Relaxed structures from a DFT study of these cases:
- an O vacancy with added F near the interface of amorphous Al2O3 on bixbyite In2O3(001)
- an O vacancy near the interface of amorphous Al2O3 on bixbyite In2O3(001)

They can include metastable forms and reference structures, such as a clean host or a free molecule. Learned potentials proposed many of the starting structures, and made any amorphous part.

A periodic cell (Al44FIn48O137, net moment 1 μB), relaxed in r2SCAN:
230
Lattice="10.1571 0 0 0 10.1571 0 0 0 26.5713" pbc="T T T"
O 6.502 4.055 0.099
O 1.962 4.52 0.262
O 3.884 9.482 0.328
In 2.679 7.78 0.95
In 7.877 2.706 1.11
In 0.088 4.968 1.084
In 7.607 7.765 1.141
In 0.214 9.843 1.062
In 5.292 0.579 1.241
In 2.709 2.794 1.236
In 5.354 5.443 1.256
O 9.314 1.252 2.077
O 1.205 6.449 2.126
O 6.311 9.104 2.124
O 4.209 4.036 2.217
O 4.011 6.799 2.322
O 1.724 9.176 2.397
O 3.665 1.341 2.533
O 8.741 4.142 2.469
O 6.8 6.345 2.514
O 9.08 8.668 2.455
O 6.508 1.75 2.608
O 1.37 3.644 2.671
In 7.827 0.128 3.318
In 2.663 5.251 3.31
In 0.482 7.765 3.644
In 9.98 2.675 3.677
In 5.522 7.763 3.665
In 4.921 2.679 3.758
In 2.669 0.154 3.984
In 7.793 5.224 4.054
O 1.352 1.7 4.82
O 6.448 3.675 4.821
O 9.109 6.809 4.791
O 4.003 8.724 4.75
O 6.794 9.192 4.846
O 8.748 1.266 4.861
O 3.659 4.137 4.897
O 1.731 6.355 4.871
O 9.21 4.027 5.249
O 6.32 6.436 5.227
O 1.252 9.107 5.199
O 4.106 1.332 5.268
In 0.158 0.488 6.216
In 2.688 2.698 6.215
In 7.781 2.689 6.223
In 5.223 4.894 6.232
In 0.162 5.579 6.209
In 2.674 7.773 6.207
In 7.759 7.775 6.199
In 5.233 9.962 6.201
O 6.342 1.352 7.186
O 1.266 4.038 7.198
O 4.101 6.432 7.188
O 9.189 9.112 7.18
O 8.735 6.351 7.545
O 3.65 9.198 7.544
O 1.724 1.271 7.577
O 9.116 1.718 7.639
O 6.797 4.113 7.554
O 1.343 6.81 7.642
O 6.419 8.741 7.621
O 4.024 3.649 7.671
In 7.76 0.154 8.398
In 2.68 5.228 8.414
In 4.871 7.782 8.734
In 9.952 7.773 8.746
In 0.504 2.69 8.75
In 5.571 2.682 8.763
In 2.69 0.156 9.097
In 7.774 5.233 9.073
O 6.417 6.812 9.841
O 4.027 1.713 9.945
O 9.12 3.652 9.864
O 3.632 6.363 9.947
O 1.328 8.751 9.884
O 6.796 1.25 9.961
O 1.722 4.116 9.988
O 8.722 9.202 9.954
O 6.375 4.038 10.299
O 9.193 6.429 10.333
O 4.104 9.129 10.334
O 1.259 1.351 10.357
In 5.232 5.566 11.227
In 5.208 0.507 11.328
In 2.681 2.664 11.333
In 7.794 2.696 11.266
In 0.14 4.866 11.281
In 2.665 7.792 11.265
In 7.737 7.774 11.267
In 0.125 9.985 11.292
O 4.144 4.009 12.176
O 1.216 6.412 12.345
O 6.293 9.106 12.316
O 9.21 1.368 12.384
O 8.765 4.102 12.646
O 6.79 6.333 12.597
O 3.998 6.829 12.649
O 6.441 1.796 12.655
O 9.08 8.771 12.681
O 1.681 9.162 12.666
O 1.369 3.628 12.761
O 3.635 1.291 12.884
In 7.713 0.143 13.416
In 2.714 5.249 13.37
In 4.926 2.756 13.844
In 5.504 7.645 13.831
In 0.412 7.728 13.804
In 10.017 2.721 13.914
In 7.873 5.293 14.133
In 2.597 0.023 14.255
O 3.806 4.264 14.824
O 8.869 7.015 14.843
O 4.197 9.028 14.953
O 6.874 9.008 15.043
O 1.14 1.41 15.133
O 6.686 3.613 15.076
O 8.696 1.126 15.197
O 5.814 1.28 15.235
O 2.127 6.326 15.239
O 6.116 6.196 15.278
O 9.299 4.128 15.361
O 1.129 8.917 15.458
Al 7.283 2.07 15.772
Al 5.455 9.858 15.827
Al 8.007 8.04 15.991
Al 0.004 0.17 16.106
Al 6.014 4.775 16.27
Al 3.038 4.969 16.28
F 3.352 1.458 16.418
O 1.557 3.933 16.408
Al 0 4.797 16.736
Al 1.657 7.323 16.676
Al 1.82 2.19 16.772
O 9.136 9.07 16.92
O 4.613 4.138 17.132
O 0.074 6.531 17.185
O 7.461 4.875 17.4
O 7.087 7.592 17.405
O 7.3 2.068 17.538
O 5.635 9.841 17.546
O 0.612 1.094 17.552
O 2.823 6.145 17.645
O 1.444 8.516 18.039
O 9.743 3.951 18.333
Al 7.983 3.456 18.434
Al 7.597 6.297 18.443
Al 9.849 8.148 18.384
O 2.404 2.83 18.474
Al 4.145 3.212 18.553
Al 5.855 8.277 18.626
Al 6.486 0.816 18.698
O 4.133 8.005 18.986
Al 0.737 0.718 19.297
O 4.976 1.799 19.339
Al 1.065 3.623 19.389
Al 3.323 6.22 19.411
O 6.205 6.597 19.42
Al 2.594 8.731 19.363
O 8.908 6.952 19.473
O 6.773 9.427 19.637
O 9.711 9.553 19.613
O 6.908 3.926 19.72
O 4.262 4.566 19.667
O 2.441 0.287 19.76
O 7.697 1.468 20.005
O 0.287 2.211 20.184
O 1.856 4.92 20.257
O 2.095 7.348 20.315
Al 5.931 5.328 20.618
Al 8.21 9.854 20.672
Al 3.932 1.025 20.768
Al 6.498 2.582 20.918
O 4.285 6.276 21.219
Al 8.569 6.796 21.282
Al 3.698 4.249 21.435
O 3.1 2.491 21.504
Al 9.281 2.287 21.596
O 5.54 1.242 21.72
O 7.31 5.684 21.738
Al 1.657 6.187 21.661
O 5.45 3.953 21.793
O 7.894 8.385 21.803
O 3.736 9.512 21.76
O 9.16 0.554 22.017
O 10.05 6.129 22.021
O 7.767 2.964 22.098
Al 3.99 7.736 22.199
O 0.161 3.411 22.515
O 2.502 4.689 22.692
Al 1.839 2.871 22.825
O 1.487 0.985 22.923
O 2.402 7.372 22.869
Al 6.941 4.245 23.095
Al 2.93 0.01 23.194
Al 0.004 0.087 23.4
Al 9.956 4.968 23.424
Al 6.944 8.306 23.353
Al 5.733 1.2 23.472
O 5.22 7.761 23.487
O 0.108 8.582 23.943
O 6.907 10.039 23.972
O 4.108 0.94 24.104
O 6.168 2.746 24.152
O 8.429 4.675 24.175
O 6.124 5.412 24.157
O 7.952 7.377 24.431
O 1.675 3.157 24.599
O 0.864 5.881 24.563
Al 1.758 7.723 24.552
O 2.493 9.373 24.65
O 9.498 1.075 24.771
Al 4.834 6.371 24.892
Al 2.338 4.884 25.156
O 4.119 4.597 25.298
Al 7.482 5.797 25.277
Al 7.932 0.372 25.372
O 3.139 6.822 25.442
Al 9.447 7.783 25.392
Al 0.48 2.265 25.576
Al 5.279 3.282 25.575
Al 3.236 0.491 25.745
O 6.024 6.747 26.282
O 0.883 8.083 26.309
O 8.613 9.164 26.296
O 4.23 2.021 26.42
O 1.603 1.182 26.519
O 6.941 1.199 26.499
O 9.594 3.242 26.545
O 8.796 6.352 26.538

A periodic cell (Al44FIn48O137, charge +1), relaxed in r2SCAN:
230
Lattice="10.1571 0 0 0 10.1571 0 0 0 26.5713" pbc="T T T"
O 6.497 4.05 0.123
O 1.969 4.536 0.279
O 3.884 9.492 0.344
In 2.684 7.788 0.952
In 7.88 2.712 1.116
In 0.088 4.979 1.081
In 7.605 7.772 1.142
In 0.218 9.85 1.065
In 5.296 0.588 1.247
In 2.71 2.801 1.238
In 5.351 5.448 1.257
O 9.318 1.257 2.094
O 1.204 6.453 2.14
O 6.312 9.111 2.137
O 4.208 4.047 2.233
O 4.01 6.806 2.336
O 1.724 9.182 2.413
O 3.667 1.349 2.548
O 8.746 4.148 2.483
O 6.798 6.352 2.525
O 9.078 8.674 2.469
O 6.51 1.754 2.625
O 1.376 3.644 2.686
In 7.829 0.133 3.321
In 2.661 5.256 3.311
In 0.483 7.772 3.647
In 9.982 2.681 3.679
In 5.523 7.769 3.667
In 4.921 2.686 3.761
In 2.669 0.161 3.989
In 7.793 5.231 4.057
O 1.351 1.705 4.835
O 6.447 3.682 4.832
O 9.111 6.815 4.803
O 4.008 8.729 4.764
O 8.748 1.272 4.872
O 3.659 4.144 4.911
O 1.734 6.36 4.881
O 6.797 9.198 4.858
O 6.322 6.443 5.239
O 1.255 9.113 5.213
O 4.106 1.338 5.282
O 9.209 4.034 5.262
In 0.158 0.495 6.22
In 2.689 2.705 6.219
In 7.782 2.694 6.226
In 5.224 4.899 6.235
In 0.163 5.586 6.212
In 2.676 7.778 6.211
In 7.759 7.781 6.203
In 5.234 9.966 6.204
O 6.343 1.356 7.192
O 1.266 4.045 7.206
O 4.102 6.437 7.196
O 9.189 9.119 7.187
O 1.724 1.278 7.588
O 9.117 1.723 7.649
O 6.798 4.117 7.562
O 8.735 6.359 7.555
O 1.342 6.816 7.65
O 6.419 8.747 7.63
O 3.65 9.202 7.554
O 4.026 3.655 7.681
In 7.76 0.159 8.401
In 2.681 5.234 8.417
In 4.87 7.788 8.739
In 9.951 7.779 8.75
In 0.506 2.696 8.755
In 5.573 2.687 8.767
In 2.689 0.161 9.103
In 7.774 5.24 9.079
O 6.416 6.82 9.845
O 4.028 1.718 9.948
O 9.12 3.657 9.867
O 3.63 6.372 9.949
O 1.327 8.755 9.888
O 6.796 1.256 9.961
O 1.721 4.121 9.989
O 8.723 9.207 9.956
O 6.375 4.046 10.301
O 9.192 6.432 10.336
O 4.102 9.136 10.34
O 1.26 1.354 10.363
In 5.231 5.573 11.233
In 5.207 0.514 11.335
In 2.682 2.67 11.338
In 7.791 2.702 11.269
In 0.138 4.868 11.287
In 2.666 7.799 11.273
In 7.739 7.78 11.274
In 0.127 9.988 11.301
O 4.141 4.015 12.173
O 1.216 6.418 12.34
O 6.297 9.114 12.311
O 9.204 1.373 12.378
O 6.435 1.802 12.649
O 8.76 4.107 12.643
O 6.791 6.338 12.594
O 4 6.832 12.647
O 9.086 8.777 12.68
O 1.686 9.168 12.667
O 1.361 3.633 12.753
O 3.632 1.296 12.882
In 7.71 0.147 13.423
In 2.71 5.253 13.374
In 5.506 7.647 13.836
In 0.42 7.731 13.813
In 10.012 2.725 13.918
In 4.923 2.757 13.852
In 7.868 5.295 14.139
In 2.596 0.031 14.268
O 3.791 4.254 14.818
O 8.867 7.02 14.829
O 4.204 9.034 14.938
O 6.877 9.005 15.037
O 1.129 1.416 15.119
O 6.679 3.615 15.073
O 8.691 1.132 15.186
O 5.819 1.276 15.221
O 2.125 6.334 15.231
O 6.113 6.189 15.27
O 9.294 4.132 15.354
O 1.13 8.929 15.451
Al 7.28 2.075 15.774
Al 5.458 9.858 15.827
Al 8.013 8.04 15.993
Al 0.004 0.175 16.107
Al 6.023 4.778 16.282
Al 3.037 4.963 16.283
F 3.338 1.441 16.375
O 1.55 3.934 16.395
Al 10.149 4.794 16.738
Al 1.657 7.313 16.687
Al 1.821 2.195 16.77
O 9.138 9.075 16.916
O 4.612 4.137 17.126
O 0.068 6.531 17.173
O 7.47 4.873 17.401
O 7.09 7.587 17.401
O 0.617 1.098 17.548
O 7.297 2.073 17.535
O 5.64 9.842 17.542
O 2.819 6.14 17.642
O 1.444 8.514 18.036
O 9.747 3.947 18.332
Al 7.987 3.449 18.447
Al 7.604 6.296 18.449
Al 9.848 8.158 18.39
O 2.411 2.837 18.462
Al 4.151 3.22 18.56
Al 5.86 8.279 18.629
Al 6.484 0.821 18.701
O 4.135 8.004 18.977
Al 0.742 0.726 19.3
O 4.976 1.801 19.337
Al 1.073 3.629 19.39
Al 3.326 6.225 19.415
O 6.213 6.604 19.424
Al 2.598 8.735 19.36
O 8.915 6.958 19.475
O 6.777 9.434 19.636
O 9.712 9.563 19.611
O 6.911 3.938 19.724
O 4.267 4.574 19.67
O 2.445 0.291 19.758
O 7.7 1.482 19.997
O 0.295 2.219 20.187
O 1.861 4.927 20.257
O 2.1 7.355 20.317
Al 5.937 5.34 20.627
Al 8.213 9.865 20.674
Al 3.938 1.03 20.773
Al 6.506 2.592 20.924
O 4.292 6.284 21.222
Al 8.576 6.806 21.287
Al 3.706 4.256 21.442
O 3.106 2.498 21.508
Al 9.293 2.298 21.606
O 5.548 1.251 21.723
O 7.316 5.695 21.747
Al 1.664 6.195 21.663
O 5.458 3.962 21.8
O 7.9 8.395 21.807
O 3.742 9.521 21.767
O 9.166 0.564 22.018
O 10.058 6.139 22.028
O 7.777 2.974 22.103
Al 3.997 7.744 22.204
O 0.17 3.42 22.526
O 2.509 4.697 22.698
Al 1.848 2.88 22.834
O 1.492 0.995 22.935
O 2.409 7.378 22.874
Al 6.949 4.254 23.102
Al 2.936 0.019 23.201
Al 0.008 0.095 23.404
Al 9.965 4.979 23.429
Al 6.949 8.316 23.356
Al 5.738 1.209 23.476
O 5.226 7.766 23.495
O 0.116 8.592 23.955
O 6.91 10.047 23.979
O 4.114 0.95 24.113
O 6.176 2.752 24.162
O 8.438 4.685 24.183
O 6.131 5.416 24.172
O 7.958 7.392 24.441
O 1.682 3.167 24.612
O 0.87 5.893 24.576
Al 1.765 7.731 24.554
O 2.502 9.38 24.659
O 9.502 1.081 24.779
Al 4.841 6.384 24.898
Al 2.344 4.893 25.168
O 4.125 4.609 25.317
Al 7.494 5.812 25.276
Al 7.935 0.378 25.378
Al 9.456 7.795 25.4
O 3.146 6.835 25.456
Al 0.483 2.271 25.58
Al 5.284 3.29 25.581
Al 3.241 0.497 25.751
O 6.032 6.757 26.295
O 0.888 8.096 26.326
O 8.618 9.172 26.309
O 4.233 2.028 26.433
O 1.604 1.189 26.533
O 6.949 1.198 26.517
O 8.802 6.361 26.549
O 9.601 3.246 26.56

A periodic cell (Al44FIn48O137, charge +1), relaxed in HSE06:
230
Lattice="10.1571 0 0 0 10.1571 0 0 0 26.5713" pbc="T T T"
O 6.449 4.004 0.171
O 1.95 4.502 0.273
O 3.871 9.497 0.358
In 2.682 7.79 0.958
In 7.87 2.697 1.123
In 0.085 4.959 1.089
In 0.214 9.848 1.08
In 5.293 0.579 1.249
In 2.712 2.794 1.248
In 7.614 7.767 1.152
In 5.357 5.441 1.273
O 9.312 1.249 2.106
O 1.196 6.437 2.144
O 6.314 9.1 2.137
O 4.195 4.05 2.246
O 4.008 6.8 2.334
O 1.715 9.175 2.42
O 8.743 4.137 2.486
O 6.799 6.35 2.531
O 9.077 8.672 2.479
O 3.666 1.345 2.556
O 6.5 1.734 2.632
O 1.374 3.633 2.692
In 7.824 0.129 3.327
In 2.654 5.247 3.315
In 0.482 7.761 3.648
In 9.981 2.673 3.684
In 5.523 7.766 3.668
In 4.916 2.681 3.764
In 2.668 0.154 3.993
In 7.793 5.224 4.06
O 1.35 1.695 4.84
O 6.444 3.677 4.832
O 9.111 6.805 4.806
O 4.01 8.725 4.764
O 8.749 1.269 4.873
O 3.659 4.135 4.917
O 1.731 6.355 4.881
O 6.794 9.19 4.859
O 6.323 6.436 5.237
O 1.257 9.106 5.212
O 4.104 1.331 5.283
O 9.205 4.029 5.262
In 0.158 0.489 6.218
In 2.69 2.698 6.221
In 7.781 2.689 6.224
In 5.222 4.894 6.233
In 0.162 5.58 6.212
In 2.675 7.772 6.208
In 7.758 7.775 6.202
In 5.233 9.961 6.203
O 6.346 1.351 7.189
O 1.269 4.041 7.206
O 4.099 6.43 7.194
O 9.186 9.115 7.183
O 1.722 1.276 7.59
O 9.119 1.717 7.643
O 6.796 4.112 7.558
O 8.736 6.357 7.554
O 1.339 6.808 7.643
O 6.416 8.745 7.624
O 3.65 9.194 7.553
O 4.027 3.653 7.679
In 7.76 0.156 8.394
In 2.68 5.23 8.413
In 4.869 7.783 8.733
In 9.951 7.775 8.743
In 0.504 2.693 8.751
In 5.575 2.685 8.761
In 2.689 0.157 9.099
In 7.773 5.236 9.073
O 6.412 6.814 9.838
O 4.029 1.712 9.945
O 9.12 3.657 9.864
O 3.631 6.371 9.942
O 1.327 8.752 9.882
O 8.724 9.201 9.943
O 6.797 1.26 9.95
O 1.715 4.118 9.982
O 6.375 4.046 10.291
O 9.191 6.428 10.328
O 4.099 9.135 10.332
O 1.264 1.351 10.356
In 5.229 5.57 11.225
In 5.21 0.512 11.322
In 2.683 2.671 11.329
In 7.788 2.704 11.262
In 0.139 4.868 11.281
In 2.668 7.796 11.265
In 7.737 7.777 11.26
In 0.124 9.988 11.285
O 4.137 4.016 12.166
O 1.219 6.413 12.347
O 6.304 9.117 12.297
O 9.199 1.371 12.368
O 6.431 1.797 12.634
O 8.762 4.107 12.632
O 6.788 6.34 12.581
O 4 6.828 12.639
O 1.681 9.164 12.648
O 1.361 3.633 12.743
O 9.082 8.783 12.657
O 3.63 1.296 12.874
In 7.709 0.147 13.411
In 2.715 5.25 13.375
In 4.92 2.745 13.843
In 5.51 7.643 13.822
In 0.404 7.74 13.789
In 10.016 2.719 13.902
In 7.867 5.287 14.127
In 2.594 0.017 14.245
O 3.794 4.242 14.81
O 8.865 7.013 14.803
O 4.215 9.045 14.908
O 6.88 8.994 15.022
O 1.13 1.401 15.103
O 6.678 3.607 15.065
O 8.689 1.123 15.172
O 5.828 1.271 15.21
O 2.143 6.312 15.239
O 9.292 4.115 15.336
O 6.123 6.178 15.251
O 1.126 8.917 15.421
Al 7.285 2.07 15.768
Al 5.467 9.854 15.813
Al 8.012 8.024 15.977
Al 0.011 0.159 16.089
Al 6.018 4.77 16.266
Al 3.034 4.946 16.279
F 3.337 1.444 16.371
O 1.546 3.916 16.386
Al 10.143 4.773 16.724
Al 1.648 7.274 16.689
Al 1.82 2.182 16.761
O 9.142 9.059 16.894
O 4.61 4.134 17.121
O 0.054 6.508 17.153
O 7.46 4.867 17.395
O 7.092 7.58 17.391
O 0.624 1.078 17.533
O 7.296 2.066 17.53
O 5.644 9.836 17.53
O 2.808 6.117 17.646
O 1.436 8.487 18.026
O 9.74 3.935 18.319
Al 7.978 3.447 18.437
Al 7.602 6.292 18.44
Al 9.838 8.156 18.375
O 2.406 2.828 18.453
Al 4.146 3.214 18.554
Al 5.859 8.273 18.619
Al 6.478 0.817 18.698
O 4.133 7.993 18.961
Al 0.742 0.719 19.288
O 4.968 1.794 19.332
Al 2.595 8.719 19.346
Al 1.069 3.621 19.377
Al 3.321 6.212 19.413
O 6.213 6.598 19.416
O 8.911 6.956 19.464
O 6.775 9.43 19.625
O 9.707 9.561 19.594
O 6.912 3.928 19.721
O 4.266 4.565 19.665
O 2.44 0.272 19.75
O 7.691 1.472 20.002
O 0.287 2.211 20.171
O 1.859 4.921 20.24
O 2.11 7.348 20.317
Al 5.935 5.334 20.621
Al 8.212 9.859 20.664
Al 3.93 1.025 20.773
Al 6.5 2.589 20.925
O 4.286 6.276 21.213
Al 8.573 6.801 21.279
Al 3.701 4.247 21.43
O 3.097 2.491 21.501
Al 9.283 2.288 21.592
O 5.536 1.254 21.723
O 7.315 5.69 21.738
Al 1.668 6.184 21.658
O 5.454 3.96 21.795
O 7.896 8.391 21.798
O 3.737 9.52 21.771
O 9.172 0.555 22.01
O 10.059 6.136 22.016
O 7.769 2.965 22.105
Al 3.991 7.737 22.199
O 0.16 3.414 22.506
O 2.497 4.686 22.676
Al 1.835 2.876 22.823
O 1.492 0.992 22.942
O 2.41 7.366 22.875
Al 6.951 4.253 23.101
Al 2.938 0.019 23.206
Al 6.942 8.324 23.347
Al 0.008 0.097 23.406
Al 9.976 4.976 23.417
Al 5.731 1.215 23.476
O 5.228 7.755 23.483
O 0.123 8.597 23.963
O 6.904 10.052 23.977
O 4.111 0.949 24.12
O 6.168 2.754 24.169
O 8.444 4.706 24.171
O 6.137 5.413 24.178
O 7.959 7.421 24.441
O 1.656 3.171 24.599
O 0.88 5.889 24.567
Al 1.771 7.724 24.556
O 2.509 9.374 24.66
O 9.495 1.079 24.779
Al 4.838 6.367 24.905
Al 2.332 4.881 25.172
O 4.113 4.602 25.297
Al 7.505 5.848 25.251
Al 7.931 0.373 25.379
Al 9.461 7.812 25.407
O 3.148 6.831 25.471
Al 0.475 2.272 25.584
Al 5.269 3.283 25.587
Al 3.233 0.494 25.757
O 6.036 6.734 26.299
O 0.892 8.1 26.334
O 8.623 9.177 26.323
O 4.218 2.02 26.439
O 1.593 1.189 26.537
O 6.947 1.181 26.526
O 8.801 6.371 26.543
O 9.585 3.236 26.568
